Relaxed structures from a DFT study of O on C's site at the Si core of the 30° Shockley partial in SiC (F-43m)

They can include metastable forms and reference structures, such as a clean host or a free molecule. Learned potentials proposed many of the starting structures, and made any amorphous part.

The defect in the dipole's cell (C287OSi288, charge -2), relaxed in r2SCAN:
576
Lattice="16.4965 -15.1155 0.7512 15.6266 15.1155 -0.6638 0 0 12.3218" pbc="T T T"
C 9.607 7.224 -0.263
Si 20.341 5.341 -0.186
C 20.323 7.223 -0.184
Si 11.4 7.852 -0.185
Si 22.091 7.861 -0.24
C 11.42 9.748 -0.164
Si 13.273 2.826 -0.091
C 13.224 4.711 -0.143
C 18.575 4.712 -0.135
Si 15.001 5.338 -0.126
C 14.986 7.225 -0.135
Si 16.764 7.85 -0.135
C 16.769 9.738 -0.109
Si 13.213 10.371 -0.108
Si 18.545 10.362 -0.129
C 18.566 12.248 -0.076
Si 11.67 0.301 0.044
Si 16.947 0.311 0.033
C 13.26 12.264 -0.041
Si 15.059 12.898 -0.024
C 9.975 -0.364 0.116
Si 22.23 0.247 0.095
C 13.505 -2.836 0.169
Si 9.991 -2.25 0.229
Si 20.62 -2.22 0.209
C 22.517 -5.356 0.338
C 6.462 -5.39 0.447
Si 8.253 -4.812 0.362
Si 24.318 -4.73 0.436
C 8.274 -2.992 0.359
C 24.333 -2.837 0.42
Si 4.704 -2.233 0.544
Si 26.145 -2.192 0.671
C 4.732 -0.338 0.655
Si 3.044 0.319 0.74
C 31.667 -0.321 0.833
Si 29.907 0.316 0.881
C 3.234 2.209 0.911
C 26.283 -0.298 0.951
Si 5.058 2.819 0.976
Si 26.513 2.892 1.12
C 5.097 4.709 1.061
C 24.743 2.336 1.233
C 26.54 4.765 1.156
Si 6.907 5.312 1.195
C 7.367 -0.499 1.261
C 8.786 2.144 1.32
C 10.526 4.699 1.333
C 21.241 4.706 1.337
Si 22.995 5.379 1.264
C 22.982 7.251 1.281
Si 8.714 7.852 1.261
Si 10.571 2.807 1.388
Si 21.277 2.812 1.375
C 15.903 4.71 1.422
Si 12.316 5.33 1.382
Si 17.678 5.336 1.406
C 12.303 7.224 1.368
C 17.656 7.223 1.399
Si 14.091 7.849 1.403
Si 19.431 7.848 1.366
C 14.103 9.742 1.43
C 19.428 9.731 1.391
Si 15.889 10.368 1.442
C 14.183 2.195 1.473
C 19.517 2.193 1.456
Si 15.956 2.822 1.47
C 15.929 12.26 1.504
Si 17.716 12.895 1.492
C 12.529 -0.324 1.622
C 17.84 -0.325 1.595
C 23.081 -0.329 1.612
Si 9.005 0.27 1.572
Si 14.288 0.308 1.586
Si 19.591 0.306 1.573
Si 24.721 0.52 1.612
C 14.391 -12.903 1.679
Si 16.177 -12.273 1.664
C 16.226 -10.384 1.726
Si 18.015 -9.757 1.742
Si 16.222 -4.722 1.745
C 16.172 -2.838 1.696
Si 12.616 -2.209 1.709
Si 17.942 -2.212 1.698
Si 12.686 -9.736 1.771
C 12.688 -7.856 1.792
C 18.029 -7.868 1.768
Si 14.465 -7.231 1.765
Si 19.82 -7.246 1.808
C 19.809 -5.356 1.792
C 14.445 -5.348 1.755
Si 10.891 -4.733 1.814
Si 21.599 -4.73 1.849
C 10.857 -2.852 1.781
C 21.556 -2.84 1.793
Si 7.36 -2.301 1.839
C 23.416 -7.897 1.931
Si 9.135 -7.247 1.887
C 9.124 -5.378 1.904
Si 23.339 -2.188 1.855
C 25.226 -5.361 1.998
Si 5.574 -4.762 2.001
C 5.587 -2.89 2.033
Si 27.027 -4.74 2.124
Si 5.795 0.275 2.113
C 27.067 -2.843 2.199
Si 28.88 -2.22 2.263
C 2.184 -0.325 2.271
Si 0.435 0.316 2.317
C 29.024 -0.323 2.406
Si 27.287 0.32 2.49
C 5.987 2.151 2.507
C 27.374 2.225 2.628
Si 25.658 5.389 2.718
Si 7.817 2.744 2.784
Si 23.886 2.948 2.802
C 7.814 4.66 2.769
C 23.875 4.802 2.796
Si 9.607 5.315 2.848
C 9.611 7.218 2.823
Si 22.092 7.87 2.836
C 22.16 2.224 2.928
C 13.22 4.707 2.939
C 18.574 4.715 2.942
Si 20.341 5.344 2.889
C 14.986 7.225 2.945
C 20.324 7.228 2.89
Si 11.402 7.85 2.898
Si 16.765 7.852 2.945
C 11.423 9.745 2.921
Si 18.554 10.369 2.95
C 11.485 2.184 2.97
C 16.857 2.197 3.021
Si 13.267 2.82 2.993
Si 18.616 2.83 2.99
Si 15 5.336 2.955
C 16.775 9.742 2.971
Si 13.214 10.369 2.975
C 13.26 12.262 3.045
C 18.596 12.261 3.003
C 15.191 -0.322 3.134
C 20.479 -0.314 3.141
Si 11.589 0.304 3.138
Si 16.941 0.311 3.118
Si 22.212 0.332 3.094
Si 15.055 12.897 3.06
C 17.054 -12.905 3.193
Si 13.524 -12.265 3.24
Si 18.853 -12.275 3.209
C 13.513 -2.84 3.25
Si 15.272 -2.205 3.224
C 9.794 -0.342 3.217
C 13.564 -10.375 3.295
C 18.903 -10.386 3.282
Si 20.7 -9.764 3.341
Si 15.344 -9.748 3.276
C 15.353 -7.862 3.301
Si 11.801 -7.231 3.345
Si 17.134 -7.234 3.305
C 11.786 -5.356 3.34
C 17.12 -5.35 3.294
Si 13.553 -4.72 3.296
Si 18.9 -4.721 3.314
C 18.853 -2.837 3.262
Si 9.947 -2.216 3.314
Si 20.625 -2.198 3.287
C 10.031 -7.862 3.401
C 20.72 -7.871 3.361
Si 22.515 -7.245 3.442
C 22.524 -5.339 3.414
Si 8.217 -4.731 3.447
C 24.338 -2.767 3.45
C 6.454 -5.371 3.525
Si 24.319 -4.692 3.494
C 8.18 -2.815 3.451
Si 4.765 -2.241 3.619
Si 26.181 -2.191 3.74
C 4.942 -0.349 3.712
Si 3.142 0.304 3.804
C 31.656 -0.323 3.921
C 26.428 -0.32 4.037
Si 29.91 0.318 3.974
Si 24.784 0.534 3.959
C 3.257 2.198 3.985
Si 5.074 2.81 4.049
C 5.104 4.707 4.134
Si 26.539 2.909 4.204
C 26.551 4.778 4.237
C 24.783 2.355 4.318
Si 6.91 5.315 4.271
Si 22.988 5.404 4.35
Si 8.712 7.865 4.335
C 8.752 2.127 4.42
C 10.519 4.691 4.418
C 21.23 4.741 4.424
C 22.98 7.268 4.36
Si 19.43 7.851 4.445
C 19.509 2.209 4.537
Si 10.558 2.794 4.477
Si 21.26 2.859 4.461
C 15.904 4.711 4.502
Si 12.314 5.326 4.465
Si 17.678 5.337 4.486
C 12.302 7.221 4.451
C 17.656 7.224 4.479
Si 14.092 7.847 4.485
C 14.103 9.741 4.513
C 19.426 9.732 4.473
Si 15.89 10.368 4.523
C 23.209 -0.269 4.596
C 14.185 2.195 4.553
Si 15.957 2.823 4.551
C 15.931 12.26 4.582
Si 17.718 12.896 4.565
Si 16.179 -12.268 4.746
C 12.537 -0.326 4.673
C 17.836 -0.318 4.678
Si 14.293 0.309 4.653
Si 19.583 0.321 4.653
C 14.394 -12.9 4.761
C 16.229 -10.379 4.807
Si 18.017 -9.75 4.822
C 18.033 -7.86 4.848
Si 14.469 -7.227 4.847
C 14.449 -5.344 4.838
Si 16.225 -4.718 4.826
C 10.86 -2.854 4.837
C 16.175 -2.834 4.779
Si 12.617 -2.211 4.778
Si 17.945 -2.204 4.779
Si 8.935 0.263 4.824
Si 12.695 -9.728 4.852
C 12.693 -7.85 4.875
Si 9.136 -7.241 4.948
Si 19.825 -7.236 4.888
C 9.126 -5.376 4.95
C 19.818 -5.342 4.871
Si 10.893 -4.733 4.882
Si 21.61 -4.707 4.925
C 21.58 -2.809 4.862
Si 23.369 -2.14 4.903
C 23.417 -7.89 5.008
C 25.221 -5.338 5.067
Si 5.572 -4.765 5.092
C 5.575 -2.898 5.146
Si 7.338 -2.292 5.101
Si 27.026 -4.734 5.205
C 27.065 -2.841 5.285
Si 28.878 -2.212 5.349
C 2.197 -0.323 5.319
Si 0.444 0.316 5.379
Si 5.719 0.293 5.367
C 29.022 -0.316 5.503
Si 27.276 0.337 5.574
C 5.954 2.177 5.606
C 7.339 -0.487 5.68
C 27.385 2.235 5.71
C 7.808 4.672 5.85
Si 25.656 5.402 5.795
Si 7.798 2.761 5.874
Si 23.89 2.939 5.852
C 23.877 4.806 5.864
Si 9.604 5.324 5.929
C 9.607 7.231 5.902
Si 22.089 7.872 5.918
C 11.502 2.185 6.049
C 22.159 2.248 5.983
C 13.225 4.711 6.02
C 18.572 4.72 6.025
Si 15.003 5.338 6.037
Si 20.333 5.366 5.97
C 14.988 7.225 6.027
C 20.319 7.241 5.972
Si 11.401 7.855 5.979
Si 16.765 7.851 6.026
C 11.42 9.75 6.002
Si 18.546 10.363 6.032
Si 22.257 0.361 6.068
C 16.856 2.2 6.105
Si 13.274 2.826 6.072
Si 18.615 2.835 6.073
C 16.771 9.738 6.053
Si 13.214 10.372 6.057
C 18.566 12.248 6.087
C 13.26 12.264 6.128
Si 15.059 12.898 6.142
C 15.187 -0.317 6.221
C 20.51 -0.295 6.185
Si 11.671 0.302 6.207
Si 16.949 0.316 6.206
C 17.059 -12.904 6.27
Si 13.53 -12.261 6.323
Si 18.858 -12.274 6.285
C 13.508 -2.832 6.332
C 18.866 -2.827 6.337
Si 15.273 -2.2 6.306
C 9.976 -0.362 6.278
C 13.57 -10.371 6.376
C 18.906 -10.385 6.358
Si 20.703 -9.766 6.418
Si 15.348 -9.744 6.358
C 15.358 -7.858 6.382
C 20.723 -7.87 6.44
Si 11.801 -7.222 6.425
Si 17.138 -7.229 6.385
C 11.781 -5.345 6.421
C 17.127 -5.344 6.373
Si 13.552 -4.713 6.377
Si 18.907 -4.712 6.393
Si 9.992 -2.247 6.391
Si 20.638 -2.179 6.355
C 10.025 -7.841 6.481
Si 22.515 -7.24 6.519
C 22.523 -5.333 6.491
Si 8.254 -4.808 6.522
C 8.275 -2.988 6.52
C 24.33 -2.761 6.522
C 6.463 -5.382 6.606
Si 24.313 -4.678 6.567
Si 4.704 -2.232 6.705
Si 26.153 -2.174 6.809
C 4.732 -0.337 6.817
Si 3.045 0.319 6.903
C 31.675 -0.32 7.003
C 26.343 -0.288 7.06
Si 29.918 0.318 7.055
C 3.234 2.21 7.073
Si 5.059 2.822 7.137
C 5.098 4.713 7.221
Si 26.528 2.913 7.27
C 26.55 4.783 7.312
C 7.368 -0.497 7.422
C 24.757 2.391 7.356
Si 6.908 5.318 7.354
Si 22.992 5.413 7.421
C 22.984 7.275 7.441
Si 8.708 7.874 7.417
C 23.126 -0.294 7.545
C 8.787 2.146 7.481
Si 10.571 2.809 7.55
Si 21.262 2.888 7.515
C 10.526 4.702 7.494
C 21.23 4.763 7.493
Si 12.317 5.332 7.544
C 12.304 7.226 7.53
Si 19.432 7.853 7.53
Si 24.771 0.557 7.602
C 14.185 2.197 7.636
C 19.523 2.216 7.615
Si 15.958 2.825 7.635
C 15.905 4.712 7.585
Si 17.68 5.339 7.57
C 17.658 7.225 7.562
Si 14.092 7.85 7.566
C 14.103 9.742 7.594
C 19.43 9.734 7.554
Si 15.889 10.368 7.605
Si 9.005 0.271 7.734
Si 19.653 0.33 7.734
C 15.928 12.26 7.668
Si 17.715 12.894 7.655
C 14.398 -12.9 7.844
Si 16.182 -12.27 7.828
C 12.532 -0.322 7.785
C 17.883 -0.31 7.764
Si 14.292 0.311 7.751
C 16.231 -10.38 7.888
Si 18.019 -9.752 7.903
Si 12.695 -9.726 7.93
C 18.034 -7.861 7.929
Si 14.472 -7.224 7.925
C 14.454 -5.341 7.916
Si 16.232 -4.713 7.905
C 10.86 -2.847 7.943
C 16.189 -2.827 7.858
C 21.571 -2.814 7.939
Si 12.619 -2.206 7.872
Si 17.966 -2.197 7.86
C 12.696 -7.847 7.952
Si 9.139 -7.235 8.048
Si 19.825 -7.236 7.968
C 19.818 -5.342 7.951
Si 10.894 -4.727 7.976
Si 21.607 -4.709 8.002
Si 7.36 -2.299 8.001
Si 23.337 -2.13 7.961
C 23.415 -7.887 8.088
C 9.127 -5.369 8.065
C 25.212 -5.319 8.15
Si 5.576 -4.759 8.164
C 5.588 -2.889 8.195
Si 27.019 -4.722 8.284
Si 5.796 0.276 8.274
C 27.045 -2.825 8.361
Si 28.866 -2.211 8.427
C 2.183 -0.325 8.436
Si 0.434 0.315 8.485
C 29.001 -0.315 8.573
Si 27.247 0.329 8.651
C 5.987 2.153 8.668
C 27.369 2.231 8.785
Si 7.817 2.746 8.944
Si 23.893 3.001 8.931
C 7.813 4.663 8.928
C 23.883 4.839 8.947
Si 25.667 5.404 8.876
C 22.159 2.319 9.025
Si 9.605 5.321 9.006
C 9.607 7.227 8.978
Si 22.094 7.874 9.003
Si 22.376 0.463 9.085
C 11.486 2.185 9.131
C 13.221 4.709 9.1
C 18.578 4.718 9.108
Si 15.001 5.337 9.117
Si 20.344 5.353 9.058
C 14.988 7.225 9.107
C 20.325 7.235 9.059
Si 11.399 7.856 9.057
Si 16.767 7.852 9.108
C 16.776 9.742 9.133
C 11.416 9.754 9.079
Si 13.209 10.373 9.136
Si 18.556 10.368 9.113
C 16.864 2.2 9.184
Si 13.267 2.822 9.154
Si 18.625 2.834 9.153
C 13.25 12.266 9.207
C 18.598 12.26 9.165
Si 15.047 12.898 9.222
C 15.206 -0.317 9.295
C 20.614 -0.281 9.314
Si 11.589 0.306 9.298
Si 16.963 0.315 9.28
C 17.054 -12.904 9.358
Si 13.521 -12.263 9.401
Si 18.852 -12.275 9.372
C 18.903 -10.385 9.444
Si 15.345 -9.745 9.437
C 13.52 -2.836 9.41
C 18.885 -2.818 9.424
Si 15.282 -2.2 9.384
Si 20.672 -2.178 9.45
C 9.794 -0.341 9.378
C 13.565 -10.372 9.455
Si 20.7 -9.764 9.502
C 15.357 -7.858 9.462
C 20.72 -7.87 9.522
Si 11.807 -7.224 9.505
Si 17.138 -7.228 9.465
C 11.791 -5.35 9.5
C 17.129 -5.341 9.454
Si 13.558 -4.715 9.456
Si 18.912 -4.71 9.475
Si 9.948 -2.215 9.476
C 10.037 -7.851 9.561
Si 22.514 -7.243 9.6
C 22.517 -5.337 9.572
Si 8.219 -4.729 9.61
C 8.18 -2.813 9.612
C 24.294 -2.704 9.639
C 6.456 -5.368 9.689
Si 24.3 -4.67 9.656
Si 4.765 -2.241 9.782
Si 26.146 -2.172 9.906
C 4.943 -0.349 9.874
Si 24.666 0.581 9.902
Si 3.142 0.304 9.965
C 31.639 -0.321 10.086
Si 29.884 0.318 10.139
C 3.257 2.197 10.147
C 26.313 -0.305 10.191
Si 5.073 2.809 10.21
C 5.103 4.705 10.294
C 24.765 2.352 10.444
Si 26.524 2.902 10.354
C 26.548 4.775 10.395
Si 6.909 5.314 10.431
Si 22.994 5.394 10.516
C 22.983 7.261 10.525
Si 8.709 7.865 10.492
C 8.752 2.127 10.58
Si 10.557 2.795 10.636
Si 21.281 2.831 10.61
C 10.518 4.692 10.575
C 21.24 4.723 10.592
Si 12.313 5.327 10.624
Si 17.68 5.336 10.649
C 12.3 7.222 10.608
C 17.657 7.223 10.642
Si 14.09 7.848 10.645
Si 19.431 7.848 10.612
C 19.427 9.729 10.638
C 14.187 2.196 10.712
C 19.525 2.203 10.698
Si 15.959 2.823 10.711
C 15.905 4.711 10.664
C 14.102 9.741 10.67
Si 15.889 10.367 10.683
C 15.929 12.26 10.74
Si 17.717 12.895 10.725
C 12.538 -0.326 10.832
C 17.871 -0.317 10.834
Si 14.294 0.309 10.809
Si 19.637 0.318 10.809
C 14.383 -12.901 10.925
Si 16.172 -12.27 10.908
C 16.183 -2.831 10.939
Si 12.618 -2.21 10.937
Si 17.957 -2.203 10.937
C 16.224 -10.381 10.969
Si 18.013 -9.753 10.984
Si 12.692 -9.73 11.012
C 12.693 -7.851 11.035
C 18.029 -7.865 11.009
Si 14.469 -7.227 11.007
Si 19.819 -7.245 11.049
C 19.81 -5.355 11.035
C 14.451 -5.344 10.998
Si 10.894 -4.733 11.042
Si 16.228 -4.717 10.987
C 10.86 -2.855 10.997
C 21.572 -2.849 11.041
Si 8.934 0.263 10.985
Si 9.137 -7.244 11.11
C 9.127 -5.378 11.111
Si 21.598 -4.736 11.09
C 23.415 -7.892 11.167
C 25.213 -5.336 11.227
Si 23.363 -2.283 11.198
Si 5.572 -4.767 11.256
C 5.576 -2.899 11.308
Si 7.338 -2.293 11.262
Si 27.018 -4.73 11.365
C 27.046 -2.832 11.446
O 23.21 -0.643 11.396
Si 28.86 -2.209 11.51
C 2.194 -0.323 11.478
Si 0.439 0.315 11.537
Si 5.72 0.292 11.528
C 28.964 -0.312 11.662
Si 27.19 0.336 11.742
C 7.339 -0.488 11.842
C 5.954 2.176 11.767
C 27.355 2.23 11.873
Si 7.798 2.76 12.035
Si 23.893 2.878 12.017
C 7.807 4.669 12.011
C 23.877 4.761 12.029
Si 25.652 5.384 11.957
C 22.182 2.134 12.131
Si 9.603 5.32 12.087
C 11.501 2.184 12.208
Si 18.621 2.827 12.232
C 16.859 2.196 12.263
C 17.056 -12.906 12.43
Si 18.855 -12.277 12.446
C 15.185 -0.32 12.374
C 20.493 -0.337 12.378
Si 13.511 -12.268 12.485
C 13.56 -10.378 12.537
C 18.902 -10.389 12.518
Si 15.34 -9.75 12.519
C 15.352 -7.864 12.543
Si 17.132 -7.237 12.546
C 17.119 -5.353 12.535
Si 13.549 -4.717 12.537
C 18.852 -2.846 12.504
Si 15.27 -2.203 12.463
Si 20.701 -9.772 12.579
C 10.021 -7.855 12.642
C 20.718 -7.879 12.602
Si 11.797 -7.23 12.586
C 11.777 -5.351 12.582
Si 18.897 -4.728 12.557
Si 22.512 -7.256 12.684
